Relaxed point defects in In2AsP (P-4m2)

Each is one defect in a periodic cell, named by the atoms that it adds and removes. Nearby atoms may have rearranged, and its site needn't be the most stable one. Unless it was free, the lattice is the bulk crystal's, which may come from another functional.

One interstitial Ga atom (As16GaIn32P16), relaxed in r2SCAN+rVV10 with the lattice free:
65
Lattice="-8.5048 -8.499 0 -8.5048 8.499 0.0001 0.0001 25.4969 -12.0399" pbc="T T T"
As -8.489 29.735 -12.038
As -4.246 29.735 -12.038
In -8.481 14.849 -10.481
In -8.581 19.035 -10.478
In -4.154 19.035 -10.479
In -12.759 19.123 -10.482
Ga -6.367 21.236 -10.525
In -12.76 23.348 -10.481
In -8.581 23.436 -10.478
In -4.154 23.437 -10.478
In -8.481 27.622 -10.482
P -6.368 14.846 -9.029
P -10.583 14.866 -9
P -14.872 19.126 -9.029
P -10.657 19.106 -9.001
P -6.368 19.106 -9.015
P -2.078 19.106 -9.001
P -10.657 23.365 -9
P -6.368 23.365 -9.015
In -10.614 12.736 -7.563
In -6.368 12.737 -7.564
In -6.368 16.943 -7.557
In -14.872 17.029 -7.557
In -10.627 21.235 -7.563
In -10.62 16.986 -7.542
In -2.115 16.986 -7.542
In -6.368 21.236 -7.431
As -8.531 4.237 -5.978
As -12.751 8.486 -6.014
As -8.489 8.488 -6.014
As -12.71 12.736 -5.978
As -8.492 12.736 -6.017
As -4.244 12.737 -6.017
As -12.751 16.987 -6.014
As -8.489 16.985 -6.014
In -8.486 2.095 -4.451
In -12.737 6.362 -4.475
In -8.486 6.38 -4.452
In -4.249 6.38 -4.452
In -12.754 10.594 -4.451
In -8.503 10.612 -4.475
In -4.233 10.612 -4.475
In -8.503 14.861 -4.475
P -10.618 2.101 -3.019
P -6.368 2.112 -2.998
P -14.873 6.383 -3.034
P -10.618 6.374 -3.02
P -6.368 6.362 -2.998
P -2.118 6.374 -3.02
P -10.623 10.6 -3.019
P -6.368 10.59 -3.034
In -10.62 -0.012 -1.562
In -6.368 -0.015 -1.556
In -14.872 4.237 -1.649
In -10.556 4.238 -1.61
In -2.179 4.238 -1.61
In -10.62 8.487 -1.562
In -6.368 8.49 -1.556
In -6.368 4.237 -1.548
As -8.541 -4.261 -0.022
As -12.745 -0.042 -0.014
As -8.495 0.018 -0.014
As -4.24 0.019 -0.015
As -12.699 4.238 -0.022
As -8.495 8.457 -0.014
